Relaxed point defects in BaGeCuAgS4 (I-4)

Each is one defect in a periodic cell, named by the atoms that it adds and removes. Nearby atoms may have rearranged, and its site needn't be the most stable one. Unless it was free, the lattice is the bulk crystal's, which may come from another functional.

Ba in place of one Ag atom (Ag5Ba7Cu6Ge6S24, charge +1), loosely relaxed in r2SCAN:
48
Lattice="-6.5859 0 8.3032 -6.5859 0 -8.3032 -3.2929 -9.8788 -4.1516" pbc="T T T"
S -8.701 -8.469 -9.486
S -11.374 -8.843 -7.086
S -8.35 -4.385 -7.064
Cu -6.481 -3.276 -6.325
Ba -9.935 -6.573 -5.779
S -5.393 -5.248 -5.472
S -7.662 -1.41 -5.513
S -7.514 -8.249 -5.37
Ba -3.293 -9.873 -4.152
Ge -6.49 -6.679 -4.172
Ge -13.292 -6.486 -4.127
Ba -9.852 -3.079 -4.114
Ge -6.566 -0.07 -4.149
S -11.716 -7.685 -3.077
S -8.023 -5.481 -3.051
S -5.188 -1.212 -2.826
S -5.182 -7.747 -2.742
S -14.63 -5.49 -2.686
Cu -9.889 -6.57 -2.173
Cu -9.948 -0.031 -2.167
Ag -6.592 -3.375 -2.069
Ag -13.129 -3.33 -2.051
Cu -3.141 -0.163 -2.136
Ag -13.228 -9.776 -1.997
Cu -3.346 -6.588 -1.985
S -8.75 -8.505 -1.412
S -11.014 -4.662 -1.382
S -2.078 -1.995 -1.351
S -8.722 -1.934 -1.34
S -4.502 -4.712 -1.162
Ge -9.89 -9.834 -0.053
Ba -13.056 -6.592 -0.028
Ba -6.712 -6.622 -0.035
Ge -9.888 -3.299 -0.037
Ge -3.26 -3.289 0.011
Ba -6.572 -0.199 0.022
S -8.512 -4.445 1.25
S -11.229 -8.722 1.296
S -11.224 -2.119 1.278
S -4.613 -2.15 1.372
Cu -6.763 -3.104 2.04
Ag -3.254 -0.02 1.966
Ag -9.867 -6.584 2.163
S -7.75 -7.913 2.83
S -7.854 -1.279 2.82
S -5.713 -4.85 3.043
Ba -9.855 -3.336 4.15
S -5.257 -1.113 5.448

Ba in place of one Cu atom (Ag6Ba7Cu5Ge6S24, charge +1), loosely relaxed in r2SCAN:
48
Lattice="-6.5859 0 8.3032 -6.5859 0 -8.3032 -3.2929 -9.8788 -4.1516" pbc="T T T"
S -8.302 -8.967 -9.683
Ba -9.839 -6.57 -9.33
S -11.215 -8.675 -7.26
S -8.555 -4.53 -7.221
Cu -6.691 -3.414 -6.358
Cu -13.122 -9.684 -6.341
Ag -9.889 -6.652 -5.823
S -7.76 -7.95 -5.564
S -11.972 -5.256 -5.568
S -5.434 -5.224 -5.453
S -7.724 -1.493 -5.498
Ge -13.14 -6.56 -4.191
Ge -6.614 -6.617 -4.2
Ba -9.901 -3.293 -4.174
Ge -6.496 -0.159 -4.233
Ba -3.368 -3.238 -4.141
S -5.321 -7.857 -2.89
S -11.765 -7.764 -2.938
S -7.995 -5.459 -2.909
S -14.37 -5.265 -2.869
S -5.265 -1.186 -2.753
Cu -9.912 -6.586 -2.185
Ag -13.084 -3.163 -2.212
Ag -6.601 -9.861 -2.107
Ag -7.021 -3.169 -2.094
Cu -3.341 -0.009 -2.122
S -10.942 -4.661 -1.392
S -8.826 -8.481 -1.33
S -4.912 -4.197 -1.256
S -2.167 -1.854 -1.321
S -8.837 -1.73 -1.227
Ba -12.879 -6.627 -0.03
Ba -6.879 -6.553 -0.006
Ge -9.897 -3.277 -0.013
Ge -3.378 -3.138 -0.009
Ba -13.127 -0.071 -0.004
Ba -6.523 -0.04 0.006
S -8.5 -4.365 1.339
S -11.351 -2.271 1.281
S -11.231 -8.768 1.393
S -4.615 -2.059 1.468
Cu -6.518 -3.324 2.044
Ag -9.57 -0.271 2.017
Ag -9.883 -6.541 2.164
S -7.781 -7.917 2.855
S -7.654 -1.497 2.94
Ge -6.584 0 4.179
S -5.124 -1.091 5.438

Cu in place of one S atom (Ag6Ba6Cu7Ge6S23, charge +1), relaxed in r2SCAN:
48
Lattice="-6.5859 0 8.3032 -6.5859 0 -8.3032 -3.2929 -9.8788 -4.1516" pbc="T T T"
Cu -8.678 -8.018 -9.925
Ge -9.636 -9.663 -8.564
S -11.149 -8.708 -7.106
S -8.568 -4.538 -6.991
Ag -9.897 -6.624 -6.503
Cu -6.551 -9.864 -6.398
Cu -13.06 -9.832 -6.385
Cu -6.66 -3.327 -6.027
S -7.704 -7.988 -5.48
S -7.659 -1.327 -5.479
S -5.422 -5.161 -5.339
S -12.178 -5.182 -5.185
Ba -9.822 -9.864 -4.199
Ba -9.86 -3.311 -4.174
Ge -6.648 -6.596 -4.13
Ge -13.265 -6.739 -4.049
S -5.11 -1.072 -3.019
S -5.312 -7.853 -2.842
S -7.989 -5.434 -2.799
S -11.843 -7.837 -2.722
S -14.76 -5.966 -2.496
Cu -3.783 -6.354 -2.344
Ag -6.653 -3.101 -2.187
Cu -9.888 -6.576 -2.041
Ag -13.031 -3.135 -1.753
S -4.655 -4.522 -1.36
S -8.709 -8.48 -1.318
S -11.056 -4.622 -1.289
S -2.078 -2.032 -1.336
S -8.705 -1.862 -1.309
Ge -3.318 -3.337 -0.014
Ge -9.854 -3.241 0.013
Ba -0.055 -0.045 -0.035
Ba -6.592 -6.585 0.056
Ba -13.003 -6.563 0.186
S -11.188 -8.771 1.34
S -8.52 -4.456 1.315
S -4.681 -2.187 1.307
S -11.228 -2.1 1.356
Ag -9.862 -0.049 1.929
Ag -9.832 -6.603 2.028
Cu -6.607 -3.328 2.18
Ag -3.314 -0.14 2.22
S -7.726 -8.066 2.84
S -7.693 -1.399 2.848
Ge -6.527 -0.016 4.128
Ba -9.776 -3.318 4.193
S -5.097 -1.131 5.405

Cu in place of one S atom (Ag6Ba6Cu7Ge6S23, charge -1), relaxed in r2SCAN:
48
Lattice="-6.5859 0 8.3032 -6.5859 0 -8.3032 -3.2929 -9.8788 -4.1516" pbc="T T T"
Cu -8.552 -8.061 -9.995
Ge -9.729 -9.491 -8.559
S -8.532 -4.566 -7.014
S -11.246 -8.722 -6.887
Cu -6.573 -9.863 -6.476
Cu -13.165 -9.846 -6.34
Cu -6.685 -3.278 -6.259
Ag -9.985 -6.595 -6.232
S -7.697 -7.993 -5.469
S -5.401 -5.217 -5.41
S -7.68 -1.307 -5.448
S -12.188 -5.099 -5.28
Ba -9.83 -3.307 -4.181
Ge -6.567 -6.63 -4.146
Ge -13.189 -6.683 -4.041
S -5.164 -1.032 -3.054
S -11.584 -7.716 -2.911
S -5.225 -7.854 -2.841
S -7.86 -5.393 -2.812
S -14.719 -5.926 -2.498
Cu -9.81 -6.44 -2.447
Ag -6.636 -3.021 -2.207
Cu -3.703 -6.424 -2.136
Ag -13.406 -9.851 -1.831
Ag -13.117 -3.267 -1.685
S -11.068 -4.678 -1.378
S -8.678 -8.523 -1.344
S -4.643 -4.531 -1.348
S -2.08 -2.013 -1.31
S -8.778 -1.905 -1.292
Ba -6.563 -0.036 -0.061
Ge -9.915 -3.332 -0.019
Ge -3.307 -3.347 -0.005
Ba -13.08 -0.072 0.025
Ba -13.009 -6.711 0.065
Ba -6.574 -6.632 0.073
S -8.507 -4.48 1.257
S -4.668 -2.198 1.318
S -11.156 -8.811 1.376
S -11.274 -2.268 1.36
Cu -6.665 -3.258 2.092
Ag -9.857 -6.584 2.246
Ag -3.295 -0.109 2.311
S -7.776 -1.353 2.798
S -7.759 -7.978 2.865
Ge -6.541 -0.033 4.1
Ba -9.811 -3.315 4.195
S -5.131 -1.175 5.382

Cu in place of one S atom (Ag6Ba6Cu7Ge6S23, charge -3), loosely relaxed in r2SCAN:
48
Lattice="-6.5859 0 8.3032 -6.5859 0 -8.3032 -3.2929 -9.8788 -4.1516" pbc="T T T"
Cu -8.958 -8.322 -9.553
Ba -6.567 -0.043 -8.193
Ag -9.701 -6.871 -7.318
S -8.519 -4.501 -7.142
S -11.365 -8.839 -6.904
Cu -6.618 -3.477 -6.26
Cu -13.332 -9.785 -6.205
S -7.874 -7.986 -5.831
S -12.106 -5.143 -5.552
S -7.908 -1.624 -5.467
S -5.413 -5.341 -5.417
Ba -9.852 -9.824 -4.24
Ge -6.419 -7.078 -4.168
Ba -9.88 -3.526 -4.19
Ge -6.61 -0.155 -4.231
Ge -13.126 -6.514 -4.145
Ba -3.373 -3.319 -4.146
S -11.657 -7.635 -2.931
S -7.839 -5.594 -2.913
S -14.404 -5.246 -2.784
S -5.425 -1.447 -2.744
Ag -6.97 -3.366 -2.282
Cu -3.509 -0.031 -2.299
S -4.436 -7.817 -2.168
Cu -9.794 -6.523 -2.24
Ag -13.151 -3.136 -2.189
Ag -6.417 -9.699 -1.87
Cu -3.057 -6.077 -1.753
Ag -13.442 -9.709 -1.37
S -8.677 -8.493 -1.338
S -10.968 -4.64 -1.34
S -4.541 -4.456 -1.275
S -2.196 -1.76 -1.307
S -8.86 -1.796 -1.207
Ge -9.876 -9.876 -0.058
Ba -12.987 -6.583 -0.029
Ba -6.51 -6.589 -0.005
Ge -9.928 -3.265 0.046
Ge -3.32 -3.156 0.022
S -8.461 -4.404 1.261
S -11.16 -8.765 1.359
S -11.345 -2.225 1.406
S -4.665 -2.062 1.414
Cu -6.609 -3.187 2.055
Ag -9.864 -6.522 2.202
S -7.821 -1.317 2.797
S -7.836 -7.899 2.971
S -5.15 -1.184 5.322

Cu in place of one S atom (Ag6Ba6Cu7Ge6S23, charge -2, atomic moments summing to 0.6 μB), loosely relaxed in r2SCAN:
48
Lattice="-6.5859 0 8.3032 -6.5859 0 -8.3032 -3.2929 -9.8788 -4.1516" pbc="T T T"
Cu -9.014 -8.286 -9.585
Ba -6.595 -0.043 -8.25
Ag -9.702 -6.839 -7.285
S -8.529 -4.492 -7.127
S -11.319 -8.866 -6.974
Cu -6.607 -3.464 -6.253
Cu -13.301 -9.793 -6.246
S -7.882 -7.998 -5.844
S -12.107 -5.141 -5.509
S -7.823 -1.562 -5.469
S -5.418 -5.35 -5.437
Ba -9.85 -9.822 -4.23
Ge -6.448 -7.066 -4.181
Ba -9.853 -3.495 -4.18
Ba -3.347 -3.374 -4.153
Ge -6.537 -0.15 -4.22
Ge -13.129 -6.532 -4.131
S -11.696 -7.667 -2.884
S -7.852 -5.588 -2.914
S -14.408 -5.279 -2.75
S -5.367 -1.43 -2.78
Ag -6.942 -3.357 -2.273
S -4.457 -7.772 -2.215
Cu -9.815 -6.523 -2.225
Ag -13.138 -3.156 -2.157
Cu -3.46 -0.033 -2.248
Ag -6.433 -9.719 -1.822
Cu -3.095 -6.048 -1.785
Ag -13.54 -9.802 -1.402
S -8.684 -8.49 -1.337
S -10.98 -4.636 -1.329
S -4.574 -4.44 -1.259
S -2.188 -1.79 -1.299
S -8.836 -1.798 -1.232
Ge -9.876 -9.877 -0.057
Ba -12.99 -6.582 -0.005
Ba -6.524 -6.582 0
Ge -9.912 -3.257 0.032
Ge -3.335 -3.155 0.033
S -11.177 -8.767 1.343
S -8.465 -4.402 1.264
S -11.33 -2.207 1.392
S -4.667 -2.058 1.435
Cu -6.626 -3.178 2.086
Ag -9.852 -6.536 2.169
S -7.855 -1.293 2.807
S -7.806 -7.922 2.955
S -5.155 -1.188 5.323

Cu in place of one S atom (Ag6Ba6Cu7Ge6S23, charge -4, atomic moments summing to 0.6 μB), relaxed in r2SCAN:
48
Lattice="-6.5859 0 8.3032 -6.5859 0 -8.3032 -3.2929 -9.8788 -4.1516" pbc="T T T"
Cu -8.951 -8.318 -9.6
Ba -6.5 -0.097 -8.189
Ag -9.65 -6.934 -7.386
S -8.467 -4.419 -7.104
S -11.455 -8.865 -6.846
Cu -13.392 -9.833 -6.183
Cu -6.593 -3.41 -6.23
S -7.902 -8.002 -5.806
S -12.101 -5.146 -5.563
S -5.429 -5.333 -5.411
S -7.873 -1.586 -5.378
Ba -9.877 -9.833 -4.246
Ge -13.143 -6.512 -4.151
Ba -9.865 -3.509 -4.198
Ge -6.603 -0.058 -4.168
Ge -6.455 -7.064 -4.141
Ba -3.387 -3.301 -4.128
S -11.656 -7.622 -2.94
S -7.851 -5.542 -2.881
S -14.443 -5.271 -2.788
S -5.413 -1.419 -2.722
S -4.427 -7.853 -2.305
Ag -6.967 -3.323 -2.269
Cu -3.505 -0.013 -2.34
Cu -9.788 -6.523 -2.244
Ag -13.181 -3.169 -2.216
Ag -6.36 -9.667 -1.966
Cu -3.09 -6.086 -1.628
Ag -13.455 -9.728 -1.422
S -8.67 -8.497 -1.347
S -10.996 -4.664 -1.332
S -4.543 -4.415 -1.283
S -2.177 -1.752 -1.31
S -8.884 -1.826 -1.193
Ge -9.879 -9.877 -0.073
Ba -13.06 -6.604 -0.035
Ba -6.432 -6.607 -0.041
Ge -3.29 -3.145 0.029
Ge -9.919 -3.319 0.053
S -11.175 -8.774 1.34
S -8.44 -4.443 1.263
S -11.289 -2.251 1.429
S -4.64 -2.033 1.408
Cu -6.583 -3.19 2.058
Ag -9.904 -6.538 2.23
S -7.809 -1.334 2.784
S -7.854 -7.886 2.95
S -5.173 -1.212 5.31

Cu in place of one Ba atom (Ag6Ba5Cu7Ge6S24, charge -1), relaxed in r2SCAN:
48
Lattice="-6.5859 0 8.3032 -6.5859 0 -8.3032 -3.2929 -9.8788 -4.1516" pbc="T T T"
S -8.726 -8.295 -9.502
Ge -9.813 -9.811 -8.345
S -11.207 -8.745 -6.982
S -8.45 -4.435 -7.04
Cu -6.658 -9.833 -6.366
Cu -6.585 -3.283 -6.311
Ag -9.845 -6.562 -6.133
S -7.734 -7.926 -5.528
S -11.996 -5.265 -5.486
S -5.388 -5.13 -5.515
S -7.703 -1.31 -5.528
S -14.176 -8.139 -5.346
Ge -6.477 -6.586 -4.278
Ge -13.096 -6.614 -4.087
Ba -9.816 -3.424 -4.149
Ag -14.621 -9.568 -3.255
S -4.998 -7.795 -3.046
S -5.155 -1.181 -2.959
S -11.657 -7.728 -2.827
S -7.797 -5.51 -2.842
S -14.473 -5.41 -2.846
Cu -9.779 -0.07 -2.305
Cu -9.773 -6.544 -2.202
Cu -3.248 -6.474 -2.187
Ag -6.531 -3.291 -2.063
S -10.888 -4.681 -1.391
S -4.365 -4.56 -1.362
S -8.62 -1.941 -1.35
S -8.67 -8.478 -1.299
S -2.155 -1.535 -0.976
Ag -12.819 -1.667 -0.796
Ba -13.029 -6.498 -0.055
Ge -9.768 -3.345 -0.051
Ba -6.526 -6.556 0.006
Ge -3.255 -3.222 0.047
Ba -6.529 -0.004 0.02
Cu -1.56 -0.191 0.779
S -11.317 -8.79 1.187
S -11.27 -2.174 1.188
S -8.444 -4.487 1.299
S -4.715 -2.219 1.374
Cu -6.606 -3.332 2.012
Ag -3.471 -0.231 2.712
S -7.673 -1.401 2.771
Ag -10.041 -8.233 3.268
Ba -9.77 -3.321 4.068
Ge -6.578 -0.033 4.096
S -5.063 -1.16 5.306

Cu in place of one Ba atom (Ag6Ba5Cu7Ge6S24, charge -2, atomic moments summing to 0.6 μB), loosely relaxed in r2SCAN:
48
Lattice="-6.5859 0 8.3032 -6.5859 0 -8.3032 -3.2929 -9.8788 -4.1516" pbc="T T T"
S -8.713 -8.292 -9.457
Ge -9.776 -9.823 -8.296
S -8.484 -4.409 -7.073
S -11.179 -8.743 -6.949
Cu -6.572 -9.837 -6.32
Cu -6.606 -3.272 -6.31
Ag -9.815 -6.526 -6.204
S -7.718 -7.934 -5.521
S -12 -5.26 -5.482
S -5.412 -5.122 -5.501
S -7.677 -1.316 -5.477
S -14.193 -8.109 -5.379
Ge -6.489 -6.585 -4.251
Ba -9.809 -3.422 -4.199
Ge -13.103 -6.619 -4.107
Ag -14.665 -9.544 -3.228
S -5.023 -7.779 -3.012
S -7.867 -5.52 -2.858
S -5.105 -1.175 -2.897
S -11.694 -7.751 -2.831
S -14.49 -5.43 -2.85
Cu -9.776 -0.051 -2.306
Cu -9.834 -6.544 -2.236
Cu -3.256 -6.501 -2.172
Ag -6.544 -3.314 -2.038
S -8.682 -8.488 -1.358
S -10.905 -4.658 -1.406
S -4.492 -4.706 -1.373
S -8.622 -1.946 -1.351
S -2.032 -1.451 -0.923
Ag -12.718 -1.513 -0.784
Ge -3.3 -3.196 -0.07
Ba -6.553 -6.61 0.015
Ba -13.055 -6.447 -0.046
Ge -9.769 -3.354 -0.042
Ba -6.526 -0.015 0.031
Cu -1.425 -0.184 0.841
S -11.297 -8.717 1.104
S -11.231 -2.194 1.225
S -8.439 -4.503 1.296
S -4.723 -2.218 1.386
Cu -6.607 -3.331 2.015
Ag -3.459 -0.239 2.641
S -7.714 -1.419 2.788
Ag -10.073 -8.401 3.28
Ba -9.794 -3.352 4.096
Ge -6.583 -0.028 4.061
S -5.037 -1.143 5.249

Cu in place of one Ge atom (Ag6Ba6Cu7Ge5S24, charge -3), relaxed in r2SCAN:
48
Lattice="-6.5859 0 8.3032 -6.5859 0 -8.3032 -3.2929 -9.8788 -4.1516" pbc="T T T"
S -8.627 -8.509 -9.581
Ba -6.582 -0.01 -8.023
S -11.314 -8.67 -6.982
S -8.558 -4.598 -6.989
Ag -9.856 -6.725 -6.623
Cu -13.198 -9.743 -6.257
Cu -6.715 -3.27 -6.182
S -12.092 -5.094 -5.503
S -7.846 -1.424 -5.46
S -7.605 -8.039 -5.447
S -5.428 -5.181 -5.434
Ge -13.159 -6.507 -4.18
Ba -9.861 -3.283 -4.219
Ge -6.534 -6.614 -4.133
Ba -3.302 -3.247 -4.104
Cu -6.602 -0.036 -4.117
S -11.7 -7.682 -2.978
S -7.931 -5.402 -2.854
S -5.166 -7.683 -2.759
S -14.456 -5.329 -2.819
S -5.166 -1.255 -2.823
Ag -6.592 -3.246 -2.345
Cu -9.854 -6.539 -2.202
Ag -13.077 -3.216 -2.085
Cu -3.309 -0.161 -2.03
Ag -13.206 -9.85 -1.889
Cu -3.126 -6.626 -1.93
S -8.711 -8.482 -1.361
S -4.379 -4.758 -1.333
S -11.038 -4.694 -1.31
S -8.852 -1.87 -1.341
S -2.025 -1.967 -1.178
Ba -6.601 -0.01 -0.275
Ge -9.886 -9.853 -0.05
Ba -13.164 -6.659 -0.046
Ba -6.553 -6.597 0.046
Ge -3.303 -3.36 0.002
Ge -9.927 -3.275 -0.009
S -4.737 -2.174 1.223
S -11.26 -8.786 1.324
S -8.514 -4.434 1.251
S -11.305 -2.22 1.366
Cu -6.667 -3.237 1.971
Ag -9.955 -6.594 2.247
Ag -3.277 -0.031 2.242
S -7.776 -1.319 2.762
S -7.86 -7.894 2.93
S -5.18 -1.106 5.39

Cu in place of one Ge atom (Ag6Ba6Cu7Ge5S24, charge -2, atomic moments summing to 0.8 μB), relaxed in r2SCAN:
48
Lattice="-6.5859 0 8.3032 -6.5859 0 -8.3032 -3.2929 -9.8788 -4.1516" pbc="T T T"
S -8.644 -8.463 -9.52
Ba -6.587 -0.006 -8.081
S -11.337 -8.679 -7.058
S -8.563 -4.583 -6.99
Ag -9.86 -6.735 -6.613
Cu -13.193 -9.754 -6.256
Cu -6.709 -3.302 -6.192
S -12.103 -5.114 -5.5
S -7.625 -8.028 -5.449
S -5.412 -5.198 -5.436
S -7.832 -1.464 -5.416
Ge -13.156 -6.524 -4.167
Ba -9.9 -3.321 -4.197
Cu -6.598 -0.035 -4.151
Ge -6.532 -6.615 -4.133
S -11.705 -7.698 -2.959
S -7.925 -5.404 -2.858
S -5.129 -1.235 -2.908
S -5.168 -7.697 -2.761
S -14.472 -5.366 -2.8
Ag -6.586 -3.218 -2.353
Cu -9.854 -6.541 -2.186
Ag -13.109 -3.223 -2.053
Cu -3.3 -0.136 -2.055
Ag -13.227 -9.845 -1.851
Cu -3.141 -6.604 -1.947
S -8.707 -8.487 -1.357
S -11.037 -4.679 -1.321
S -4.404 -4.728 -1.345
S -8.829 -1.864 -1.332
S -2.058 -1.947 -1.187
Ba -6.593 -0.005 -0.221
Ge -9.879 -9.856 -0.047
Ba -13.124 -6.619 -0.016
Ba -6.587 -6.563 0.025
Ge -3.313 -3.353 0.001
Ge -9.927 -3.267 -0.011
S -4.734 -2.169 1.233
S -11.243 -8.773 1.326
S -8.523 -4.429 1.255
S -11.308 -2.207 1.364
Cu -6.666 -3.239 1.985
Ag -9.917 -6.602 2.202
Ag -3.269 -0.041 2.268
S -7.775 -1.315 2.767
S -7.829 -7.927 2.936
Ba -9.844 -3.286 4.174
S -5.187 -1.119 5.397

Ge in place of one S atom (Ag6Ba6Cu6Ge7S23, charge -2), loosely relaxed in r2SCAN:
48
Lattice="-6.5859 0 8.3032 -6.5859 0 -8.3032 -3.2929 -9.8788 -4.1516" pbc="T T T"
Ge -8.635 -8.441 -9.642
Ba -6.549 -0.02 -8.202
Ag -9.427 -7.046 -7.43
S -11.398 -8.854 -6.954
S -8.543 -4.48 -7.031
Cu -6.676 -3.349 -6.298
Cu -13.307 -9.829 -6.169
S -12.069 -5.161 -5.563
S -7.723 -7.995 -5.54
S -5.423 -5.243 -5.38
S -7.856 -1.523 -5.376
Ba -9.905 -9.811 -4.198
Ge -13.153 -6.491 -4.163
Ba -9.932 -3.422 -4.196
Ge -6.626 -0.039 -4.182
Ge -6.58 -6.696 -4.14
Ba -3.346 -3.258 -4.122
S -11.691 -7.62 -2.934
S -5.206 -7.777 -2.784
S -7.936 -5.458 -2.847
S -5.357 -1.291 -2.754
Cu -9.837 -6.544 -2.151
Ag -6.82 -3.284 -2.164
Ag -13.146 -3.195 -2.216
Cu -3.392 -0.049 -2.168
Cu -3.107 -6.386 -1.724
Ag -13.071 -9.681 -1.411
S -10.962 -4.619 -1.372
S -8.723 -8.466 -1.296
S -4.504 -4.622 -1.335
S -2.162 -1.87 -1.287
S -8.814 -1.825 -1.169
Ge -9.864 -9.858 -0.002
Ba -6.53 -6.607 0.032
Ba -12.937 -6.488 0.017
Ge -3.325 -3.279 -0.014
Ge -9.935 -3.274 0.056
S -8.515 -4.441 1.306
S -4.703 -2.115 1.302
S -11.202 -8.758 1.379
S -11.352 -2.239 1.396
Ag -3.254 -0.016 2.039
Cu -6.634 -3.259 2.087
Ag -9.885 -6.559 2.203
S -7.759 -1.337 2.833
S -7.807 -7.908 2.937
S -5.163 -1.169 5.386
S -7.874 -5.278 5.488

Ge in place of one S atom (Ag6Ba6Cu6Ge7S23, charge -1, atomic moments summing to 0.6 μB), loosely relaxed in r2SCAN:
48
Lattice="-6.5859 0 8.3032 -6.5859 0 -8.3032 -3.2929 -9.8788 -4.1516" pbc="T T T"
Ge -8.635 -8.41 -9.477
Ba -6.57 -0.058 -8.251
Ag -9.482 -6.938 -7.344
S -8.512 -4.475 -7.041
S -11.374 -8.831 -6.93
Cu -6.627 -3.335 -6.3
Cu -13.3 -9.854 -6.179
S -7.691 -7.981 -5.501
S -12.104 -5.14 -5.523
S -5.389 -5.208 -5.398
S -7.847 -1.503 -5.419
Ba -9.881 -9.822 -4.185
Ba -9.907 -3.429 -4.197
Ge -6.534 -6.643 -4.145
Ge -13.173 -6.5 -4.147
Ba -3.306 -3.247 -4.131
Ge -6.675 -0.091 -4.144
S -11.683 -7.623 -2.939
S -5.146 -7.758 -2.785
S -7.897 -5.462 -2.828
S -14.53 -5.369 -2.78
S -5.31 -1.262 -2.766
Ag -13.175 -3.253 -2.213
Cu -9.819 -6.54 -2.141
Ag -6.758 -3.278 -2.091
Cu -3.371 -0.028 -2.138
Cu -3.322 -6.526 -1.782
Ag -13.121 -9.669 -1.706
S -10.964 -4.615 -1.388
S -8.712 -8.465 -1.292
S -4.512 -4.605 -1.327
S -2.159 -1.881 -1.295
S -8.79 -1.837 -1.211
Ge -9.875 -9.865 -0.018
Ba -12.915 -6.475 0.01
Ge -9.918 -3.269 0.03
Ge -3.314 -3.274 -0.002
Ba -6.557 -6.593 0.063
S -8.525 -4.445 1.293
S -4.693 -2.127 1.319
S -11.221 -8.767 1.363
S -11.316 -2.196 1.371
Cu -6.667 -3.25 2.095
Ag -3.29 -0.005 2.087
Ag -9.868 -6.581 2.199
S -7.778 -1.317 2.796
S -7.805 -7.936 2.948
S -5.187 -1.186 5.381

Ge in place of one Ag atom (Ag5Ba6Cu6Ge7S24, charge +1), relaxed in r2SCAN:
48
Lattice="-6.5859 0 8.3032 -6.5859 0 -8.3032 -3.2929 -9.8788 -4.1516" pbc="T T T"
S -8.737 -8.454 -9.513
Ba -6.598 -0.006 -8.279
S -11.33 -8.788 -6.957
S -8.401 -4.366 -6.973
Ge -9.885 -6.617 -6.744
Cu -6.627 -9.835 -6.312
Cu -6.513 -3.219 -6.238
S -7.858 -7.865 -5.519
S -11.889 -5.324 -5.529
S -5.42 -5.19 -5.467
S -7.75 -1.376 -5.443
Ge -13.134 -6.64 -4.177
Ge -6.614 -6.539 -4.173
Ba -9.883 -3.284 -4.118
Ba -3.288 -3.313 -4.117
Ge -6.61 -0.018 -4.124
S -5.252 -7.742 -2.877
S -14.498 -5.456 -2.862
S -11.764 -7.761 -2.843
S -7.97 -5.409 -2.831
S -5.215 -1.163 -2.83
Ag -13.16 -9.851 -2.102
Ag -6.609 -9.866 -2.089
Ag -13.202 -3.318 -2.143
Ag -6.555 -3.314 -2.088
Cu -9.887 -6.563 -2.026
Cu -9.96 -0.085 -2.013
Cu -3.306 -6.605 -1.938
S -8.766 -8.512 -1.29
S -10.998 -4.641 -1.283
S -8.691 -1.905 -1.268
S -2.169 -1.875 -1.312
S -4.423 -4.715 -1.226
Ba -13.074 -6.557 -0.028
Ba -6.678 -6.615 -0.033
Ge -9.842 -3.279 0.038
Ge -3.261 -3.265 0.018
Ba -6.564 -0.023 0.043
S -11.274 -8.728 1.344
S -8.483 -4.47 1.347
S -11.211 -2.097 1.345
S -4.658 -2.166 1.36
Cu -6.579 -3.318 2.014
Ag -9.883 -6.606 2.106
S -7.747 -7.994 2.843
S -7.745 -1.418 2.865
Ge -6.622 -0.023 4.169
S -5.249 -1.191 5.483

Ge in place of one Ba atom (Ag6Ba5Cu6Ge7S24, charge +1, atomic moments summing to 0.9 μB), relaxed in r2SCAN:
48
Lattice="-6.5859 0 8.3032 -6.5859 0 -8.3032 -3.2929 -9.8788 -4.1516" pbc="T T T"
S -8.829 -8.406 -9.511
S -8.473 -4.475 -7.001
S -11.302 -8.758 -6.93
Ag -9.913 -6.621 -6.299
Cu -6.582 -3.259 -6.256
S -5.419 -5.168 -5.559
S -7.781 -7.954 -5.505
S -12.025 -5.223 -5.467
S -7.739 -1.435 -5.41
Ge -6.536 -6.598 -4.244
Ge -13.184 -6.57 -4.117
Ba -9.879 -3.31 -4.109
Ge -6.63 -0.005 -4.137
S -5.018 -7.837 -3.183
Ag -13.935 -9.575 -3.01
S -11.869 -7.812 -2.826
S -7.877 -5.508 -2.84
S -5.26 -1.192 -2.825
Ag -6.59 -3.347 -2.252
Ag -13.15 -3.371 -2.205
Cu -3.393 -6.583 -2.05
Cu -9.94 -6.701 -1.848
Cu -3.46 -0.052 -1.841
Cu -9.85 -0.033 -1.746
S -10.996 -4.749 -1.32
S -4.402 -4.63 -1.34
S -8.685 -1.963 -1.282
S -2.085 -1.809 -1.268
S -8.68 -8.495 -1.236
Ba -13.158 -6.671 -0.009
Ba -6.528 -6.593 -0.026
Ge -9.896 -3.323 0
Ge -3.246 -3.284 0.015
Ba -6.591 -0.017 0.084
S -11.363 -2.1 1.157
S -8.48 -4.424 1.328
S -4.589 -2.109 1.333
S -11.137 -8.768 1.486
Ag -2.911 -0.12 1.494
Ag -9.841 -6.518 1.933
Cu -6.485 -3.254 2.275
S -7.799 -8.031 2.947
S -7.668 -1.41 2.909
Ge -10.098 -9.867 3.439
Ba -9.897 -3.216 4.092
Ge -6.524 -0.028 4.177
S -7.985 -5.409 5.468
S -5.278 -1.131 5.699

Ge in place of one Cu atom (Ag6Ba6Cu5Ge7S24, charge +3), loosely relaxed in r2SCAN:
48
Lattice="-6.5859 0 8.3032 -6.5859 0 -8.3032 -3.2929 -9.8788 -4.1516" pbc="T T T"
S -8.77 -8.357 -9.528
Ge -10.034 -9.826 -8.253
S -8.439 -4.485 -6.968
S -11.282 -8.646 -6.892
Cu -6.564 -9.854 -6.245
Cu -13.199 -9.825 -6.157
Cu -6.611 -3.24 -6.191
Ag -9.845 -6.572 -6.117
S -7.816 -1.293 -5.492
S -5.387 -5.118 -5.433
S -7.645 -7.954 -5.346
S -12.089 -5.234 -5.347
Ge -13.182 -6.711 -4.131
Ge -6.563 -6.448 -4.148
Ba -9.899 -3.339 -4.145
S -5.068 -7.701 -2.892
S -5.214 -1.07 -2.929
S -11.823 -7.791 -2.769
S -7.876 -5.368 -2.733
Ag -6.72 -3.099 -2.369
Cu -9.872 -6.555 -2.085
Ge -3.296 -6.576 -2.075
Ag -13.069 -3.151 -1.952
S -8.7 -8.495 -1.376
S -2.154 -1.991 -1.401
S -11.066 -4.648 -1.344
S -8.757 -1.844 -1.268
S -4.417 -4.821 -1.245
Ge -9.911 -3.266 -0.02
Ge -3.187 -3.33 0.023
Ba -6.522 -0.019 -0.004
Ba -13.029 -6.585 0.098
Ba -6.709 -6.625 0.104
S -4.729 -2.314 1.211
S -11.217 -8.777 1.29
S -8.585 -4.464 1.302
S -11.281 -2.097 1.316
Ag -9.702 -0.144 1.714
Ag -9.924 -6.613 1.988
Cu -6.647 -3.407 2.07
Ag -3.496 -0.235 2.314
S -7.639 -1.431 2.782
S -7.833 -8.004 2.91
Ba -9.862 -3.154 4.064
Ge -6.547 -0.022 4.095
S -5.123 -1.128 5.381
S -8.062 -5.46 5.47
Ba -6.63 -0.121 8.213
